Relaxed structures from a DFT study of these cases:
- pseudomorphic Ru on bare cubic TaN(100)
- Ru (P63/mmc)

They can include metastable forms and reference structures, such as a clean host or a free molecule. Learned potentials proposed many of the starting structures, and made any amorphous part.

Whole layers (N3RuTa3, net moment 0.3 μB), relaxed in r2SCAN+rVV10 with the first 2 atoms held:
7
Lattice="3.1022 0 0 0 3.1022 0 0 0 26.5" pbc="T T F"
Ta 0 0 2
N 1.551 1.551 2
Ta 1.551 1.551 4.103
N 0 0 4.342
N 1.551 1.551 6.296
Ta 0 0 6.708
Ru 1.551 1.551 8.318

Whole layers (N3RuTa3, net moment 0.8 μB), relaxed in r2SCAN+rVV10 with the first 2 atoms held:
7
Lattice="3.1022 0 0 0 3.1022 0 0 0 26.5" pbc="T T F"
Ta 0 0 2
N 1.551 1.551 2
Ta 1.551 1.551 4.147
N 0 0 4.186
N 1.551 1.551 6.33
Ta 0 0 6.871
Ru 0 0 9.067

Whole layers (N3RuTa3, net moment 0.6 μB), relaxed in r2SCAN+rVV10 with the first 2 atoms held:
7
Lattice="3.1022 0 0 0 3.1022 0 0 0 26.5" pbc="T T F"
Ta 0 0 2
N 1.551 1.551 2
N 0 0 4.199
Ta 1.551 1.551 4.159
N 1.551 1.551 6.272
Ta 0 0 6.957
Ru 0 1.551 8.905

Whole layers (N3RuTa3), relaxed in r2SCAN+rVV10 with the first 2 atoms held:
7
Lattice="3.1022 0 0 0 3.1022 0 0 0 26.5" pbc="T T F"
Ta 0 0 2
N 1.551 1.551 2
Ta 1.945 1.945 4.129
N 0.401 0.401 4.505
N 1.944 1.944 6.356
Ta 0.397 0.397 6.746
Ru 1.962 1.962 8.378

Whole layers (N3RuTa3), relaxed in PBEsol with the first 2 atoms held:
7
Lattice="3.1022 0 0 0 3.1022 0 0 0 26.5" pbc="T T F"
Ta 0 0 2
N 1.551 1.551 2
Ta 1.819 1.821 4.093
N 0.28 0.282 4.349
N 1.833 1.836 6.272
Ta 0.279 0.281 6.634
Ru 1.838 1.841 8.264

Whole layers (N3RuTa3), relaxed in PBEsol with the first 2 atoms held:
7
Lattice="3.1022 0 0 0 3.1022 0 0 0 26.5" pbc="T T F"
Ta 0 0 2
N 1.551 1.551 2
Ta 1.547 1.542 4.1
N 3.098 3.092 4.296
N 1.546 1.541 6.269
Ta 3.098 3.092 6.633
Ru 1.544 1.538 8.259

Whole layers (N3RuTa3), relaxed in rev-vdW-DF2 with the first 2 atoms held:
7
Lattice="3.1022 0 0 0 3.1022 0 0 0 26.5" pbc="T T F"
Ta 0 0 2
N 1.551 1.551 2
Ta 1.912 1.911 4.18
N 0.37 0.369 4.603
N 1.92 1.92 6.438
Ta 0.371 0.37 6.818
Ru 1.93 1.929 8.473

Whole layers (N3RuTa3), relaxed in RPBE with the first 2 atoms held:
7
Lattice="3.1022 0 0 0 3.1022 0 0 0 26.5" pbc="T T F"
Ta 0 0 2
N 1.551 1.551 2
Ta 1.893 1.891 4.261
N 0.343 0.341 4.798
N 1.896 1.894 6.627
Ta 0.346 0.344 7.005
Ru 1.902 1.9 8.687

Whole layers (N3RuTa3), relaxed in r2SCAN+rVV10 with the first 2 atoms held:
7
Lattice="3.1022 0 0 0 3.1022 0 0 0 26.5" pbc="T T F"
Ta 0 0 2
N 1.551 1.551 2
Ta 1.156 1.156 4.129
N 2.7 2.699 4.505
N 1.156 1.155 6.356
Ta 2.703 2.703 6.746
Ru 1.135 1.135 8.378

Whole layers (N3Ru2Ta3, net moment 2 μB), relaxed in r2SCAN+rVV10 with the first 2 atoms held:
8
Lattice="3.1022 0 0 0 3.1022 0 0 0 26.5" pbc="T T F"
Ta 0 0 2
N 1.551 1.551 2
Ta 1.551 1.551 4.138
N 0 0 4.2
N 1.551 1.551 6.328
Ta 0 0 6.811
Ru 0 0 9.165
Ru 1.551 1.551 10.43

Whole layers (N3Ru2Ta3, net moment 1.8 μB), relaxed in r2SCAN+rVV10 with the first 2 atoms held:
8
Lattice="3.1022 0 0 0 3.1022 0 0 0 26.5" pbc="T T F"
Ta 0 0 2
N 1.551 1.551 2
Ta 1.551 1.551 4.137
N 0 0 4.236
N 1.551 1.551 6.283
Ta 0 0 6.862
Ru 0 1.551 9.033
Ru 1.551 0 10.224

Whole layers (N3Ru2Ta3, net moment 1.2 μB), relaxed in PBEsol with the first 2 atoms held:
8
Lattice="3.1022 0 0 0 3.1022 0 0 0 26.5" pbc="T T F"
Ta 0 0 2
N 1.551 1.551 2
Ta 1.551 1.551 4.094
N 0 0 4.242
N 1.551 1.551 6.325
Ta 0 0 6.481
Ru 1.551 1.551 8.337
Ru 0 0 9.684

Whole layers (N3Ru2Ta3, net moment 1.5 μB), relaxed in rev-vdW-DF2 with the first 2 atoms held:
8
Lattice="3.1022 0 0 0 3.1022 0 0 0 26.5" pbc="T T F"
Ta 0 0 2
N 1.551 1.551 2
Ta 1.551 1.551 4.111
N 0 0 4.357
N 1.551 1.551 6.401
Ta 0 0 6.612
Ru 1.551 1.551 8.456
Ru 0 0 9.875

Whole layers (N3Ru2Ta3, net moment 3.2 μB), relaxed in r2SCAN+rVV10 with the first 2 atoms held:
8
Lattice="3.1022 0 0 0 3.1022 0 0 0 26.5" pbc="T T F"
Ta 0 0 2
N 1.551 1.551 2
Ta 1.551 1.551 4.093
N 0 0 4.365
N 1.551 1.551 6.352
Ta 0 0 6.641
Ru 1.551 1.551 8.412
Ru 0 0 9.934

Whole layers (N3Ru2Ta3, net moment 3 μB), relaxed in r2SCAN+rVV10 with the first 2 atoms held:
8
Lattice="3.1022 0 0 0 3.1022 0 0 0 26.5" pbc="T T F"
Ta 0 0 2
N 1.551 1.551 2
Ta 1.962 1.962 4.18
N 0.411 0.411 4.677
N 1.951 1.95 6.524
Ta 0.399 0.398 6.822
Ru 1.953 1.952 8.603
Ru 0.402 0.402 10.114

Whole layers (N3Ru2Ta3, net moment 3 μB), relaxed in r2SCAN+rVV10 with the first 2 atoms held:
8
Lattice="3.1022 0 0 0 3.1022 0 0 0 26.5" pbc="T T F"
Ta 0 0 2
N 1.551 1.551 2
Ta 1.551 1.551 4.235
N 0 0 4.852
N 1.551 1.551 6.68
Ta 0 0 6.969
Ru 1.551 1.551 8.763
Ru 0 0 10.262

Whole layers (N3Ru2Ta3, net moment 0.9 μB), relaxed in PBEsol with the first 2 atoms held:
8
Lattice="3.1022 0 0 0 3.1022 0 0 0 26.5" pbc="T T F"
Ta 0 0 2
N 1.551 1.551 2
Ta 1.551 1.551 4.197
N 0 0 4.783
N 1.551 1.551 6.647
Ta 0 0 6.885
Ru 1.551 1.551 8.708
Ru 0 0 10.043

Whole layers (N3Ru2Ta3, net moment 1 μB), relaxed in PBEsol with the first 2 atoms held:
8
Lattice="3.1022 0 0 0 3.1022 0 0 0 26.5" pbc="T T F"
Ta 0 0 2
N 1.551 1.551 2
Ta 1.916 1.914 4.158
N 0.362 0.361 4.64
N 1.898 1.895 6.515
Ta 0.347 0.344 6.76
Ru 1.909 1.904 8.574
Ru 0.356 0.351 9.915

Whole layers (N3Ru2Ta3, net moment 1.1 μB), relaxed in rev-vdW-DF2 with the first 2 atoms held:
8
Lattice="3.1022 0 0 0 3.1022 0 0 0 26.5" pbc="T T F"
Ta 0 0 2
N 1.551 1.551 2
Ta 1.551 1.551 4.226
N 0 0 4.847
N 1.551 1.551 6.722
Ta 0 0 6.967
Ru 1.551 1.551 8.809
Ru 0 0 10.199

Whole layers (N3Ru2Ta3, net moment 1.1 μB), relaxed in rev-vdW-DF2 with the first 2 atoms held:
8
Lattice="3.1022 0 0 0 3.1022 0 0 0 26.5" pbc="T T F"
Ta 0 0 2
N 1.551 1.551 2
Ta 1.909 1.908 4.209
N 0.351 0.351 4.755
N 1.893 1.892 6.628
Ta 0.342 0.341 6.883
Ru 1.897 1.895 8.716
Ru 0.345 0.343 10.112

Whole layers (N3Ru2Ta3, net moment 1.6 μB), relaxed in RPBE with the first 2 atoms held:
8
Lattice="3.1022 0 0 0 3.1022 0 0 0 26.5" pbc="T T F"
Ta 0 0 2
N 1.551 1.551 2
Ta 1.551 1.551 4.255
N 0 0 4.942
N 1.551 1.551 6.875
Ta 0 0 7.096
Ru 1.551 1.551 8.973
Ru 0 0 10.451

Whole layers (N3Ru2Ta3, net moment 1.6 μB), relaxed in RPBE with the first 2 atoms held:
8
Lattice="3.1022 0 0 0 3.1022 0 0 0 26.5" pbc="T T F"
Ta 0 0 2
N 1.551 1.551 2
Ta 1.867 1.862 4.252
N 0.302 0.296 4.872
N 1.849 1.845 6.787
Ta 0.298 0.294 7.03
Ru 1.85 1.847 8.89
Ru 0.298 0.296 10.377

Whole layers (N3Ru3Ta3, net moment 2.3 μB), relaxed in r2SCAN+rVV10 with the first 2 atoms held:
9
Lattice="3.1022 0 0 0 3.1022 0 0 0 26.5" pbc="T T F"
Ta 0 0 2
N 1.551 1.551 2
Ta 1.551 1.551 4.099
N 0 0 4.353
N 1.551 1.551 6.319
Ta 0 0 6.664
Ru 1.551 1.551 8.399
Ru 0 0 9.971
Ru 1.551 1.551 11.115

Whole layers (N3Ru3Ta3, net moment 2.6 μB), relaxed in r2SCAN+rVV10 with the first 2 atoms held:
9
Lattice="3.1022 0 0 0 3.1022 0 0 0 26.5" pbc="T T F"
Ta 0 0 2
N 1.551 1.551 2
Ta 1.551 1.551 4.143
N 0 0 4.19
N 1.55 1.55 6.336
Ta 3.101 3.101 6.855
Ru 3.099 3.099 9.143
Ru 1.548 1.548 10.714
Ru 3.099 3.099 12.028

Whole layers (N3Ru3Ta3, net moment 2.4 μB), relaxed in r2SCAN+rVV10 with the first 2 atoms held:
9
Lattice="3.1022 0 0 0 3.1022 0 0 0 26.5" pbc="T T F"
Ta 0 0 2
N 1.551 1.551 2
Ta 1.558 1.55 4.147
N 0.008 3.1 4.223
N 1.561 1.549 6.28
Ta 0.01 3.1 6.907
Ru 0.008 1.549 8.984
Ru 1.56 3.1 10.541
Ru 0.009 1.549 11.831

Whole layers (N3Ru3Ta3, net moment 2.5 μB), relaxed in r2SCAN+rVV10 with the first 2 atoms held:
9
Lattice="3.1022 0 0 0 3.1022 0 0 0 26.5" pbc="T T F"
Ta 0 0 2
N 1.551 1.551 2
Ta 1.551 1.551 4.247
N 0 0 4.842
N 1.551 1.551 6.628
Ta 0 0 6.971
Ru 1.551 1.551 8.727
Ru 0 0 10.313
Ru 1.551 1.551 11.496

Whole layers (N3Ru3Ta3, net moment 2.5 μB), relaxed in r2SCAN+rVV10 with the first 2 atoms held:
9
Lattice="3.1022 0 0 0 3.1022 0 0 0 26.5" pbc="T T F"
Ta 0 0 2
N 1.551 1.551 2
Ta 1.96 1.964 4.175
N 0.415 0.418 4.646
N 1.954 1.957 6.471
Ta 0.403 0.406 6.812
Ru 1.962 1.962 8.562
Ru 0.408 0.409 10.146
Ru 1.959 1.96 11.319

Whole layers (N3Ru3Ta3), relaxed in PBEsol with the first 2 atoms held:
9
Lattice="3.1022 0 0 0 3.1022 0 0 0 26.5" pbc="T T F"
Ta 0 0 2
N 1.551 1.551 2
Ta 1.551 1.551 4.221
N 0 0 4.78
N 1.551 1.551 6.564
Ta 0 0 6.902
Ru 1.551 1.551 8.652
Ru 0 0 10.278
Ru 1.551 1.551 11.366

Whole layers (N3Ru3Ta3), relaxed in PBEsol with the first 2 atoms held:
9
Lattice="3.1022 0 0 0 3.1022 0 0 0 26.5" pbc="T T F"
Ta 0 0 2
N 1.551 1.551 2
Ta 1.917 1.186 4.119
N 0.37 2.731 4.498
N 1.901 1.201 6.362
Ta 0.35 2.752 6.683
Ru 1.904 1.197 8.428
Ru 0.353 2.749 10.057
Ru 1.904 1.197 11.14

Whole layers (N3Ru3Ta3), relaxed in rev-vdW-DF2 with the first 2 atoms held:
9
Lattice="3.1022 0 0 0 3.1022 0 0 0 26.5" pbc="T T F"
Ta 0 0 2
N 1.551 1.551 2
Ta 1.551 1.551 4.25
N 0 0 4.841
N 1.551 1.551 6.637
Ta 0 0 6.98
Ru 1.551 1.551 8.745
Ru 0 0 10.411
Ru 1.551 1.551 11.537

Whole layers (N3Ru3Ta3), relaxed in rev-vdW-DF2 with the first 2 atoms held:
9
Lattice="3.1022 0 0 0 3.1022 0 0 0 26.5" pbc="T T F"
Ta 0 0 2
N 1.551 1.551 2
Ta 1.922 1.18 4.225
N 0.373 2.729 4.748
N 1.917 1.185 6.558
Ta 0.366 2.736 6.899
Ru 1.919 1.182 8.662
Ru 0.366 2.736 10.332
Ru 1.917 1.185 11.456

Whole layers (N3Ru3Ta3), relaxed in RPBE with the first 2 atoms held:
9
Lattice="3.1022 0 0 0 3.1022 0 0 0 26.5" pbc="T T F"
Ta 0 0 2
N 1.551 1.551 2
Ta 1.551 1.551 4.275
N 0 0 4.916
N 1.551 1.551 6.759
Ta 0 0 7.083
Ru 1.551 1.551 8.877
Ru 0 0 10.602
Ru 1.551 1.551 11.77

Whole layers (N3Ru3Ta3), relaxed in RPBE with the first 2 atoms held:
9
Lattice="3.1022 0 0 0 3.1022 0 0 0 26.5" pbc="T T F"
Ta 0 0 2
N 1.551 1.551 2
Ta 1.88 1.214 4.269
N 0.322 2.771 4.856
N 1.869 1.222 6.697
Ta 0.319 2.772 7.029
Ru 1.869 1.219 8.815
Ru 0.316 2.771 10.544
Ru 1.867 1.22 11.71

Whole layers (N3Ru3Ta3, net moment 2.5 μB), relaxed in r2SCAN+rVV10 with the first 2 atoms held:
9
Lattice="3.1022 0 0 0 3.1022 0 0 0 26.5" pbc="T T F"
Ta 0 0 2
N 1.551 1.551 2
Ta 1.962 1.139 4.174
N 0.417 2.684 4.643
N 1.957 1.145 6.468
Ta 0.406 2.696 6.81
Ru 1.963 1.138 8.559
Ru 0.409 2.692 10.142
Ru 1.96 1.141 11.315
